Relaxed structures from a DFT study of SiH4 adsorbed on bare C54-TiSi2(001)

They can include metastable forms and reference structures, such as a clean host or a free molecule. Learned potentials proposed many of the starting structures, and made any amorphous part.

A slab (4 H, 65 Si and 32 Ti atoms), relaxed in r2SCAN+rVV10 with the first 48 atoms held:
101
Lattice="12.5473 0 0 -1.763 12.492 0 0 0 23" pbc="T T F"
Si 4.962 0.254 5
Ti 2.242 0.781 5
Si 12.07 1.307 5
Si 9.447 1.816 5
Ti 6.727 2.342 5
Si 4.008 2.869 5
Si 1.384 3.377 5
Ti 11.212 3.904 5
Si 8.493 4.43 5
Si 5.869 4.939 5
Ti 3.15 5.465 5
Si 0.43 5.992 5
Si 10.354 6.5 5
Ti 7.635 7.027 5
Si 4.915 7.553 5
Si 2.292 8.062 5
Ti -0.428 8.588 5
Si 9.4 9.115 5
Si 6.776 9.623 5
Ti 4.057 10.15 5
Si 1.337 10.676 5
Si -1.286 11.184 5
Ti 8.542 11.711 5
Si 5.822 12.238 5
Ti 0 0 7.127
Si 9.828 0.527 7.127
Si 7.204 1.035 7.127
Ti 4.485 1.562 7.127
Si 1.765 2.088 7.127
Si 11.689 2.596 7.127
Ti 8.97 3.123 7.127
Si 6.25 3.65 7.127
Si 3.627 4.158 7.127
Ti 0.907 4.684 7.127
Si 10.735 5.211 7.127
Si 8.112 5.719 7.127
Ti 5.392 6.246 7.127
Si 2.673 6.773 7.127
Si 0.049 7.281 7.127
Ti 9.877 7.808 7.127
Si 7.157 8.334 7.127
Si 4.534 8.842 7.127
Ti 1.815 9.369 7.127
Si -0.905 9.896 7.127
Si 9.019 10.404 7.127
Ti 6.299 10.931 7.127
Si 3.58 11.457 7.127
Si 0.956 11.965 7.127
Ti 11.66 6.255 9.241
Si 6.303 7.315 9.25
Ti 8.096 9.36 9.245
Ti 4.51 12.486 9.243
Si 3.55 0.549 9.272
Si 0.919 1.064 9.268
Ti 10.77 1.564 9.341
Si 8.074 2.054 9.252
Si 5.438 2.572 9.333
Ti 2.686 3.132 9.313
Si -0.049 3.712 9.288
Si 9.87 4.193 9.294
Ti 7.176 4.686 9.289
Si 4.475 5.192 9.313
Si 1.863 5.708 9.262
Si 8.918 6.796 9.324
Ti 3.6 7.811 9.305
Si 0.884 8.315 9.257
Si 10.814 8.794 9.295
Si 5.36 9.932 9.282
Si 2.734 10.42 9.257
Ti 0.023 10.934 9.343
Si 9.879 11.417 9.261
Si 7.246 11.911 9.283
Si 11.282 0.043 11.386
Ti 8.586 0.73 11.384
Si 3.4 1.78 11.396
Ti 0.361 2.39 11.38
Si 10.182 3.009 11.403
Si 7.657 3.196 11.356
Si 2.087 4.516 11.379
Si 6.653 6.144 11.354
Si 4.12 6.411 11.412
Ti 1.406 7.022 11.4
Ti 5.766 8.621 11.4
Si 3.089 9.257 11.37
Si 0.551 9.455 11.373
Ti 10.379 10.091 11.398
Si 7.649 10.561 11.444
Si 4.963 11.251 11.423
Ti 2.233 11.724 11.384
Si -0.483 12.455 11.4
Si 5.95 1.124 11.515
Si -0.509 5.06 11.459
Ti 9.323 5.483 11.521
Si 11.21 7.444 11.455
Si 8.459 8.156 11.47
Ti 5.197 3.974 11.567
H 8.49 5.152 13.23
H 5.277 4.041 13.414
Si 6.913 4.6 13.489
H 7.382 3.49 14.379
H 6.587 5.753 14.385

A slab (4 H, 65 Si and 32 Ti atoms), relaxed in r2SCAN+rVV10 with the first 48 atoms held:
101
Lattice="12.5473 0 0 -1.763 12.492 0 0 0 23" pbc="T T F"
Si 4.962 0.254 5
Ti 2.242 0.781 5
Si 12.07 1.307 5
Si 9.447 1.816 5
Ti 6.727 2.342 5
Si 4.008 2.869 5
Si 1.384 3.377 5
Ti 11.212 3.904 5
Si 8.493 4.43 5
Si 5.869 4.939 5
Ti 3.15 5.465 5
Si 0.43 5.992 5
Si 10.354 6.5 5
Ti 7.635 7.027 5
Si 4.915 7.553 5
Si 2.292 8.062 5
Ti -0.428 8.588 5
Si 9.4 9.115 5
Si 6.776 9.623 5
Ti 4.057 10.15 5
Si 1.337 10.676 5
Si -1.286 11.184 5
Ti 8.542 11.711 5
Si 5.822 12.238 5
Ti 0 0 7.127
Si 9.828 0.527 7.127
Si 7.204 1.035 7.127
Ti 4.485 1.562 7.127
Si 1.765 2.088 7.127
Si 11.689 2.596 7.127
Ti 8.97 3.123 7.127
Si 6.25 3.65 7.127
Si 3.627 4.158 7.127
Ti 0.907 4.684 7.127
Si 10.735 5.211 7.127
Si 8.112 5.719 7.127
Ti 5.392 6.246 7.127
Si 2.673 6.773 7.127
Si 0.049 7.281 7.127
Ti 9.877 7.808 7.127
Si 7.157 8.334 7.127
Si 4.534 8.842 7.127
Ti 1.815 9.369 7.127
Si -0.905 9.896 7.127
Si 9.019 10.404 7.127
Ti 6.299 10.931 7.127
Si 3.58 11.457 7.127
Si 0.956 11.965 7.127
Ti 11.65 6.256 9.241
Ti 8.101 9.362 9.242
Ti 6.282 0 9.314
Si 3.553 0.528 9.288
Si 0.913 1.052 9.258
Si 8.065 2.073 9.263
Si 5.426 2.577 9.254
Si -0.036 3.71 9.276
Si 9.873 4.198 9.258
Ti 7.181 4.686 9.335
Si 4.478 5.21 9.25
Si 1.829 5.717 9.263
Si 8.931 6.822 9.292
Si 6.317 7.307 9.253
Ti 3.601 7.811 9.312
Si 0.895 8.315 9.251
Si 10.823 8.8 9.292
Si 5.363 9.901 9.265
Si 2.744 10.414 9.277
Ti 0.024 10.932 9.335
Si 9.877 11.422 9.259
Si 7.238 11.904 9.283
Ti 10.755 1.563 9.352
Ti 2.696 3.118 9.353
Ti 4.977 3.905 11.336
Si 11.261 0.034 11.39
Ti 8.586 0.733 11.363
Si 5.713 1.415 11.396
Ti 0.365 2.389 11.351
Si 10.237 3.093 11.385
Si 7.715 3.176 11.398
Si 2.13 4.538 11.37
Ti 9.35 5.518 11.396
Si 6.654 6.161 11.366
Si 4.123 6.355 11.384
Ti 1.41 7.03 11.402
Ti 5.801 8.593 11.408
Si 3.097 9.256 11.406
Si 0.54 9.438 11.363
Ti 10.393 10.1 11.396
Si 5.072 11.097 11.378
Ti 2.221 11.717 11.42
Si -0.526 12.444 11.402
Si -0.479 5.061 11.462
Si 11.238 7.438 11.456
Si 8.509 8.187 11.463
Si 7.68 10.55 11.461
Si 3.137 1.731 11.602
H 3.02 2.108 13.168
H 2.381 11.386 13.307
Si 3.622 0.406 13.613
H 2.424 0.172 14.469
H 4.702 0.995 14.45

A slab (4 H, 65 Si and 32 Ti atoms), relaxed in rev-vdW-DF2 with the first 48 atoms held:
101
Lattice="12.6175 0 0 -1.7729 12.5619 0 0 0 23.1288" pbc="T T F"
Si 4.99 0.255 5.028
Ti 2.255 0.785 5.028
Si 12.138 1.314 5.028
Si 9.5 1.826 5.028
Ti 6.765 2.355 5.028
Si 4.03 2.885 5.028
Si 1.392 3.396 5.028
Ti 11.275 3.926 5.028
Si 8.541 4.455 5.028
Si 5.902 4.967 5.028
Ti 3.168 5.496 5.028
Si 0.432 6.026 5.028
Si 10.412 6.536 5.028
Ti 7.678 7.066 5.028
Si 4.942 7.595 5.028
Si 2.305 8.107 5.028
Ti -0.43 8.636 5.028
Si 9.453 9.166 5.028
Si 6.814 9.677 5.028
Ti 4.08 10.207 5.028
Si 1.344 10.736 5.028
Si -1.293 11.247 5.028
Ti 8.59 11.777 5.028
Si 5.855 12.306 5.028
Ti 0 0 7.167
Si 9.883 0.53 7.167
Si 7.244 1.041 7.167
Ti 4.51 1.571 7.167
Si 1.775 2.1 7.167
Si 11.755 2.611 7.167
Ti 9.02 3.141 7.167
Si 6.285 3.67 7.167
Si 3.647 4.181 7.167
Ti 0.912 4.71 7.167
Si 10.795 5.24 7.167
Si 8.157 5.751 7.167
Ti 5.422 6.281 7.167
Si 2.688 6.811 7.167
Si 0.049 7.322 7.167
Ti 9.932 7.852 7.167
Si 7.197 8.381 7.167
Si 4.559 8.892 7.167
Ti 1.825 9.421 7.167
Si -0.91 9.951 7.167
Si 9.069 10.462 7.167
Ti 6.334 10.992 7.167
Si 3.6 11.521 7.167
Si 0.961 12.032 7.167
Si 3.576 0.554 9.324
Si 0.92 1.067 9.319
Si 8.124 2.067 9.3
Si -0.043 3.726 9.334
Si 9.925 4.206 9.348
Ti 7.22 4.713 9.333
Si 1.863 5.739 9.313
Ti -0.889 6.29 9.294
Si 6.33 7.351 9.299
Si 0.894 8.369 9.31
Si 10.866 8.847 9.344
Ti 8.14 9.414 9.301
Si 5.397 9.986 9.33
Si 2.741 10.475 9.31
Si 9.938 11.491 9.314
Si 7.279 11.982 9.332
Ti 4.532 12.557 9.295
Ti 10.829 1.573 9.384
Si 5.46 2.589 9.385
Ti 2.701 3.15 9.363
Si 4.504 5.223 9.365
Si 8.981 6.831 9.372
Ti 3.618 7.854 9.354
Ti 0.021 10.996 9.389
Ti 8.626 0.742 11.438
Ti 0.38 2.401 11.434
Si 7.697 3.231 11.409
Si 2.125 4.542 11.449
Si 6.697 6.165 11.411
Ti 1.404 7.062 11.448
Ti 5.804 8.664 11.448
Si 3.106 9.296 11.438
Si 0.542 9.525 11.444
Ti 2.253 11.791 11.436
Si 11.342 0.07 11.452
Si 3.406 1.801 11.469
Si 10.249 3.002 11.474
Si -0.5 5.058 11.511
Si 4.134 6.455 11.481
Si 11.257 7.496 11.513
Si 8.521 8.183 11.53
Ti 10.427 10.158 11.45
Si 7.672 10.641 11.504
Si 4.999 11.305 11.486
Si -0.477 12.511 11.465
Si 5.976 1.143 11.579
Ti 5.215 3.996 11.618
Ti 9.387 5.505 11.566
H 8.509 5.162 13.265
H 5.271 4.054 13.477
Si 6.917 4.61 13.562
H 7.397 3.493 14.451
H 6.607 5.777 14.46

A slab (4 H, 65 Si and 32 Ti atoms), relaxed in vdW-DF2 with the first 48 atoms held:
101
Lattice="12.8861 0 0 -1.8106 12.8293 0 0 0 23.621" pbc="T T F"
Si 5.096 0.261 5.135
Ti 2.303 0.802 5.135
Si 12.396 1.342 5.135
Si 9.702 1.865 5.135
Ti 6.909 2.405 5.135
Si 4.116 2.946 5.135
Si 1.421 3.468 5.135
Ti 11.515 4.009 5.135
Si 8.722 4.55 5.135
Si 6.028 5.072 5.135
Ti 3.235 5.613 5.135
Si 0.442 6.154 5.135
Si 10.634 6.676 5.135
Ti 7.841 7.217 5.135
Si 5.048 7.757 5.135
Si 2.354 8.28 5.135
Ti -0.44 8.82 5.135
Si 9.654 9.361 5.135
Si 6.959 9.883 5.135
Ti 4.166 10.424 5.135
Si 1.373 10.964 5.135
Si -1.321 11.486 5.135
Ti 8.773 12.027 5.135
Si 5.979 12.568 5.135
Ti 0 0 7.319
Si 10.093 0.541 7.319
Si 7.399 1.063 7.319
Ti 4.606 1.604 7.319
Si 1.813 2.144 7.319
Si 12.005 2.666 7.319
Ti 9.212 3.207 7.319
Si 6.419 3.749 7.319
Si 3.725 4.27 7.319
Ti 0.931 4.811 7.319
Si 11.025 5.352 7.319
Si 8.331 5.873 7.319
Ti 5.538 6.415 7.319
Si 2.745 6.956 7.319
Si 0.05 7.478 7.319
Ti 10.144 8.019 7.319
Si 7.35 8.559 7.319
Si 4.656 9.081 7.319
Ti 1.864 9.622 7.319
Si -0.929 10.163 7.319
Si 9.262 10.685 7.319
Ti 6.469 11.226 7.319
Si 3.677 11.766 7.319
Si 0.982 12.288 7.319
Si 6.462 7.491 9.418
Si 3.638 0.578 9.496
Si 0.849 1.05 9.487
Ti 11.047 1.591 9.518
Si 8.256 2.081 9.51
Ti 2.688 3.202 9.542
Si -0.074 3.833 9.465
Ti 7.429 4.815 9.504
Si 1.965 5.863 9.515
Ti 3.719 7.989 9.526
Si 0.873 8.65 9.514
Si 11.107 9.07 9.517
Ti 8.312 9.597 9.454
Si 5.563 10.218 9.453
Si 2.795 10.686 9.486
Ti 0.003 11.274 9.539
Si 10.061 11.783 9.514
Si 7.46 12.214 9.51
Ti 6.372 0.072 9.621
Si 5.611 2.767 9.553
Si 10.194 4.253 9.607
Si 4.591 5.236 9.617
Ti -0.87 6.438 9.643
Si 9.242 7.013 9.681
Ti 5.877 8.808 11.515
Ti 9.03 0.704 11.605
Si 2.714 1.355 11.642
Ti 0.245 2.42 11.565
Si 1.104 4.826 11.645
Si 6.998 6.515 11.563
Ti 1.523 7.343 11.612
Si 3.255 9.495 11.614
Ti 10.396 10.337 11.633
Ti 2.508 12.105 11.612
Si -1.69 12.733 11.624
Si 8.109 3.155 11.699
Si 4.227 6.423 11.721
Si 0.813 9.997 11.708
Si 5.118 11.241 11.694
Si 5.114 1.839 11.81
Si 10.523 2.976 11.764
Ti 9.441 5.463 11.798
Si 8.553 8.425 11.868
Si 7.728 10.746 11.853
Ti 5.848 4.338 12.013
Si -0.954 8.323 11.98
Si 12.021 6.037 12.425
Si 6.692 0.412 12.826
H 9.083 5.422 13.687
H 5.951 4.436 13.861
Si 7.563 4.952 14.04
H 7.955 3.84 14.944
H 7.232 6.148 14.857

A slab (4 H, 65 Si and 32 Ti atoms), relaxed in optB88-vdW with the first 48 atoms held:
101
Lattice="12.6778 0 0 -1.7814 12.6219 0 0 0 23.2392" pbc="T T F"
Si 5.014 0.257 5.052
Ti 2.265 0.789 5.052
Si 12.195 1.321 5.052
Si 9.545 1.835 5.052
Ti 6.797 2.366 5.052
Si 4.05 2.899 5.052
Si 1.398 3.412 5.052
Ti 11.329 3.945 5.052
Si 8.581 4.476 5.052
Si 5.93 4.99 5.052
Ti 3.183 5.522 5.052
Si 0.434 6.054 5.052
Si 10.462 6.568 5.052
Ti 7.714 7.1 5.052
Si 4.966 7.632 5.052
Si 2.316 8.146 5.052
Ti -0.433 8.677 5.052
Si 9.498 9.21 5.052
Si 6.847 9.723 5.052
Ti 4.099 10.256 5.052
Si 1.351 10.787 5.052
Si -1.299 11.3 5.052
Ti 8.631 11.833 5.052
Si 5.883 12.365 5.052
Ti 0 0 7.201
Si 9.93 0.532 7.201
Si 7.279 1.046 7.201
Ti 4.532 1.578 7.201
Si 1.783 2.11 7.201
Si 11.811 2.623 7.201
Ti 9.063 3.156 7.201
Si 6.315 3.688 7.201
Si 3.665 4.201 7.201
Ti 0.916 4.733 7.201
Si 10.847 5.265 7.201
Si 8.196 5.779 7.201
Ti 5.448 6.311 7.201
Si 2.701 6.843 7.201
Si 0.049 7.357 7.201
Ti 9.98 7.889 7.201
Si 7.231 8.421 7.201
Si 4.581 8.934 7.201
Ti 1.834 9.466 7.201
Si -0.914 9.999 7.201
Si 9.113 10.512 7.201
Ti 6.364 11.045 7.201
Si 3.617 11.576 7.201
Si 0.966 12.089 7.201
Ti 11.779 6.324 9.312
Si 6.363 7.382 9.316
Si 0.902 8.406 9.345
Ti 8.184 9.454 9.327
Si 5.436 10.033 9.336
Si 3.562 0.533 9.355
Si 0.938 1.08 9.396
Ti 10.883 1.574 9.442
Si 8.139 2.074 9.365
Si 5.537 2.682 9.36
Ti 2.718 3.146 9.41
Si -0.04 3.756 9.372
Si 9.966 4.237 9.378
Ti 7.266 4.744 9.364
Si 4.523 5.229 9.398
Si 1.885 5.723 9.36
Si 9.028 6.872 9.416
Ti 3.636 7.885 9.393
Si 10.919 8.884 9.378
Si 2.758 10.504 9.357
Ti 0.025 11.05 9.443
Si 9.98 11.529 9.352
Si 7.306 12.034 9.378
Ti 6.3 0.042 9.457
Si 4.314 1.774 11.346
Si 6.834 6.246 11.418
Ti 5.849 8.681 11.446
Si 11.548 0.027 11.504
Ti 8.743 0.754 11.482
Ti 0.239 2.407 11.488
Si 10.265 3.062 11.511
Si 7.774 3.223 11.485
Si 2.049 4.503 11.508
Si 4.163 6.469 11.49
Ti 1.433 7.075 11.458
Si 3.079 9.309 11.495
Si 0.502 9.523 11.487
Ti 10.465 10.169 11.482
Si 5.055 11.125 11.534
Ti 2.291 11.808 11.488
Si 1.447 0.063 11.551
Si -0.485 5.131 11.551
Ti 9.481 5.556 11.599
Si 11.368 7.506 11.57
Si 8.537 8.245 11.584
Si 7.739 10.684 11.552
Ti 5.364 4.155 11.705
Si 6.283 0.674 12.208
H 8.648 5.251 13.329
H 5.402 4.258 13.553
Si 7.064 4.762 13.644
H 6.781 5.956 14.503
H 7.497 3.657 14.559

A slab (4 H, 65 Si and 32 Ti atoms), relaxed in RPBE with the first 48 atoms held:
101
Lattice="12.7079 0 0 -1.7856 12.6519 0 0 0 23.2944" pbc="T T F"
Si 5.026 0.257 5.064
Ti 2.271 0.791 5.064
Si 12.225 1.324 5.064
Si 9.568 1.839 5.064
Ti 6.813 2.372 5.064
Si 4.059 2.906 5.064
Si 1.402 3.42 5.064
Ti 11.355 3.954 5.064
Si 8.602 4.487 5.064
Si 5.944 5.002 5.064
Ti 3.19 5.535 5.064
Si 0.435 6.069 5.064
Si 10.486 6.583 5.064
Ti 7.733 7.117 5.064
Si 4.978 7.65 5.064
Si 2.321 8.165 5.064
Ti -0.433 8.698 5.064
Si 9.52 9.232 5.064
Si 6.863 9.746 5.064
Ti 4.109 10.28 5.064
Si 1.354 10.813 5.064
Si -1.302 11.327 5.064
Ti 8.651 11.861 5.064
Si 5.896 12.395 5.064
Ti 0 0 7.218
Si 9.954 0.534 7.218
Si 7.296 1.048 7.218
Ti 4.542 1.582 7.218
Si 1.788 2.115 7.218
Si 11.839 2.629 7.218
Ti 9.085 3.163 7.218
Si 6.33 3.697 7.218
Si 3.673 4.211 7.218
Ti 0.919 4.744 7.218
Si 10.872 5.278 7.218
Si 8.216 5.792 7.218
Ti 5.461 6.326 7.218
Si 2.707 6.86 7.218
Si 0.05 7.374 7.218
Ti 10.003 7.908 7.218
Si 7.249 8.441 7.218
Si 4.592 8.955 7.218
Ti 1.838 9.489 7.218
Si -0.917 10.023 7.218
Si 9.134 10.537 7.218
Ti 6.38 11.071 7.218
Si 3.626 11.604 7.218
Si 0.968 12.118 7.218
Si 3.595 0.558 9.39
Si 0.925 1.078 9.386
Ti 10.904 1.583 9.45
Si 8.175 2.086 9.37
Ti 2.716 3.174 9.433
Si -0.048 3.758 9.404
Si 9.995 4.245 9.414
Ti 7.27 4.746 9.403
Si 4.533 5.255 9.435
Si 1.884 5.783 9.378
Ti 11.812 6.337 9.354
Si 9.038 6.882 9.444
Si 6.381 7.404 9.368
Ti 3.646 7.911 9.419
Si 0.898 8.427 9.375
Si 10.948 8.911 9.413
Ti 8.196 9.482 9.361
Si 5.43 10.059 9.401
Si 2.764 10.552 9.375
Si 10.005 11.569 9.38
Si 7.335 12.067 9.403
Ti 4.565 12.646 9.355
Si 5.501 2.607 9.458
Ti 0.02 11.076 9.456
Si 11.427 0.057 11.526
Ti 8.688 0.75 11.521
Si 3.44 1.797 11.544
Ti 0.377 2.421 11.517
Si 10.327 3.038 11.541
Si 7.764 3.259 11.496
Si 2.103 4.591 11.525
Si 6.745 6.213 11.497
Si 4.166 6.492 11.549
Ti 1.416 7.118 11.531
Ti 5.851 8.725 11.533
Si 3.13 9.375 11.511
Si 0.551 9.582 11.516
Ti 10.502 10.228 11.534
Ti 2.273 11.876 11.518
Si -0.478 12.617 11.54
Si 6.02 1.158 11.642
Si -0.506 5.107 11.593
Si 11.342 7.554 11.589
Si 8.586 8.247 11.602
Si 7.73 10.714 11.582
Si 5.037 11.39 11.562
Ti 5.268 4.027 11.72
Ti 9.462 5.551 11.661
H 8.584 5.204 13.384
H 5.344 4.098 13.589
Si 6.995 4.657 13.667
H 7.461 3.544 14.573
H 6.675 5.814 14.578

The free adsorbate (4 H and 1 Si atoms), relaxed in optB88-vdW:
5
pbc="F F F"
Si 0 0 0
H 0.261 -1.374 -0.497
H -1.45 0.163 0.265
H 0.429 0.986 -1.022
H 0.76 0.225 1.254

A slab (64 Si and 32 Ti atoms), relaxed in vdW-DF2 with the first 48 atoms held:
96
Lattice="12.8861 0 0 -1.8106 12.8293 0 0 0 23.621" pbc="T T F"
Si 5.096 0.261 5.135
Ti 2.303 0.802 5.135
Si 12.396 1.342 5.135
Si 9.702 1.865 5.135
Ti 6.909 2.405 5.135
Si 4.116 2.946 5.135
Si 1.421 3.468 5.135
Ti 11.515 4.009 5.135
Si 8.722 4.55 5.135
Si 6.028 5.072 5.135
Ti 3.235 5.613 5.135
Si 0.442 6.154 5.135
Si 10.634 6.676 5.135
Ti 7.841 7.217 5.135
Si 5.048 7.757 5.135
Si 2.354 8.28 5.135
Ti -0.44 8.82 5.135
Si 9.654 9.361 5.135
Si 6.959 9.883 5.135
Ti 4.166 10.424 5.135
Si 1.373 10.964 5.135
Si -1.321 11.486 5.135
Ti 8.773 12.027 5.135
Si 5.979 12.568 5.135
Ti 0 0 7.319
Si 10.093 0.541 7.319
Si 7.399 1.063 7.319
Ti 4.606 1.604 7.319
Si 1.813 2.144 7.319
Si 12.005 2.666 7.319
Ti 9.212 3.207 7.319
Si 6.419 3.749 7.319
Si 3.725 4.27 7.319
Ti 0.931 4.811 7.319
Si 11.025 5.352 7.319
Si 8.331 5.873 7.319
Ti 5.538 6.415 7.319
Si 2.745 6.956 7.319
Si 0.05 7.478 7.319
Ti 10.144 8.019 7.319
Si 7.35 8.559 7.319
Si 4.656 9.081 7.319
Ti 1.864 9.622 7.319
Si -0.929 10.163 7.319
Si 9.262 10.685 7.319
Ti 6.469 11.226 7.319
Si 3.677 11.766 7.319
Si 0.982 12.288 7.319
Si 7.404 12.287 9.413
Si 3.658 0.562 9.503
Si 0.873 1.038 9.481
Ti 11.08 1.619 9.509
Si 5.643 2.659 9.494
Ti 2.737 3.196 9.525
Si -0.022 3.829 9.486
Ti 7.433 4.817 9.502
Si 6.503 7.448 9.453
Ti 3.717 7.964 9.528
Si 0.853 8.659 9.522
Si 11.092 9.075 9.549
Ti 8.299 9.61 9.509
Si 5.573 10.208 9.483
Si 2.803 10.669 9.479
Ti 0.006 11.28 9.523
Si 10.062 11.761 9.513
Ti 6.413 0.013 9.626
Si 8.286 2.081 9.588
Si 10.198 4.262 9.551
Si 4.546 5.289 9.584
Si 1.943 5.857 9.551
Ti -0.874 6.447 9.649
Si 9.226 7.031 9.58
Ti 5.824 8.735 11.511
Ti 9.338 0.661 11.553
Si 2.82 1.409 11.642
Ti 0.343 2.362 11.55
Ti 5.75 4.112 11.639
Si 0.915 4.846 11.649
Ti 9.45 5.525 11.63
Ti 1.486 7.358 11.624
Si 3.191 9.459 11.609
Ti 2.501 12.075 11.603
Si 10.611 3.114 11.735
Si 6.817 6.419 11.68
Si 0.779 10.028 11.712
Ti 10.242 10.341 11.653
Si 5.029 11.117 11.735
Si 10.635 12.825 11.696
Si 4.273 6.314 11.808
Si 8.569 8.151 11.846
Si 5.252 1.664 11.869
Si 8.198 3.103 11.874
Si -1.003 8.398 12.012
Si 7.721 10.329 12.191
Si 11.913 6.139 12.472
Si 6.946 0.315 12.796

A slab (64 Si and 32 Ti atoms), relaxed in optB88-vdW with the first 48 atoms held:
96
Lattice="12.6778 0 0 -1.7814 12.6219 0 0 0 23.2392" pbc="T T F"
Si 5.014 0.257 5.052
Ti 2.265 0.789 5.052
Si 12.195 1.321 5.052
Si 9.545 1.835 5.052
Ti 6.797 2.366 5.052
Si 4.05 2.899 5.052
Si 1.398 3.412 5.052
Ti 11.329 3.945 5.052
Si 8.581 4.476 5.052
Si 5.93 4.99 5.052
Ti 3.183 5.522 5.052
Si 0.434 6.054 5.052
Si 10.462 6.568 5.052
Ti 7.714 7.1 5.052
Si 4.966 7.632 5.052
Si 2.316 8.146 5.052
Ti -0.433 8.677 5.052
Si 9.498 9.21 5.052
Si 6.847 9.723 5.052
Ti 4.099 10.256 5.052
Si 1.351 10.787 5.052
Si -1.299 11.3 5.052
Ti 8.631 11.833 5.052
Si 5.883 12.365 5.052
Ti 0 0 7.201
Si 9.93 0.532 7.201
Si 7.279 1.046 7.201
Ti 4.532 1.578 7.201
Si 1.783 2.11 7.201
Si 11.811 2.623 7.201
Ti 9.063 3.156 7.201
Si 6.315 3.688 7.201
Si 3.665 4.201 7.201
Ti 0.916 4.733 7.201
Si 10.847 5.265 7.201
Si 8.196 5.779 7.201
Ti 5.448 6.311 7.201
Si 2.701 6.843 7.201
Si 0.049 7.357 7.201
Ti 9.98 7.889 7.201
Si 7.231 8.421 7.201
Si 4.581 8.934 7.201
Ti 1.834 9.466 7.201
Si -0.914 9.999 7.201
Si 9.113 10.512 7.201
Ti 6.364 11.045 7.201
Si 3.617 11.576 7.201
Si 0.966 12.089 7.201
Si 3.556 0.527 9.346
Si 5.496 2.63 9.334
Ti 11.774 6.32 9.321
Si 6.366 7.38 9.334
Si 0.909 8.397 9.343
Ti 8.178 9.469 9.323
Si 5.434 10.039 9.339
Ti 6.322 0.018 9.436
Si 0.941 1.075 9.391
Si 8.145 2.086 9.39
Ti 2.73 3.139 9.401
Si -0.03 3.752 9.363
Si 9.96 4.241 9.355
Ti 7.25 4.747 9.407
Si 4.514 5.245 9.351
Si 1.877 5.721 9.361
Si 9.036 6.904 9.392
Ti 3.643 7.878 9.428
Si 10.924 8.884 9.375
Si 2.761 10.502 9.355
Ti 0.025 11.046 9.445
Si 9.98 11.534 9.354
Si 7.308 12.042 9.378
Ti 10.889 1.572 9.452
Si 4.08 1.752 11.413
Ti 5.848 8.696 11.441
Si 11.521 0.009 11.518
Ti 8.702 0.743 11.49
Ti 0.234 2.402 11.471
Si 10.263 3.11 11.507
Ti 5.237 4.017 11.466
Si 2.042 4.472 11.506
Ti 9.501 5.596 11.485
Si 6.839 6.303 11.479
Si 4.228 6.378 11.501
Ti 1.473 7.072 11.453
Si 3.057 9.331 11.508
Si 0.496 9.495 11.489
Ti 10.488 10.17 11.474
Si 5.005 11.132 11.543
Ti 2.247 11.796 11.479
Si 1.404 0.048 11.558
Si 7.785 3.22 11.556
Si -0.459 5.147 11.58
Si 11.432 7.479 11.606
Si 8.535 8.318 11.6
Si 7.752 10.708 11.559
Si 6.19 0.721 12.094
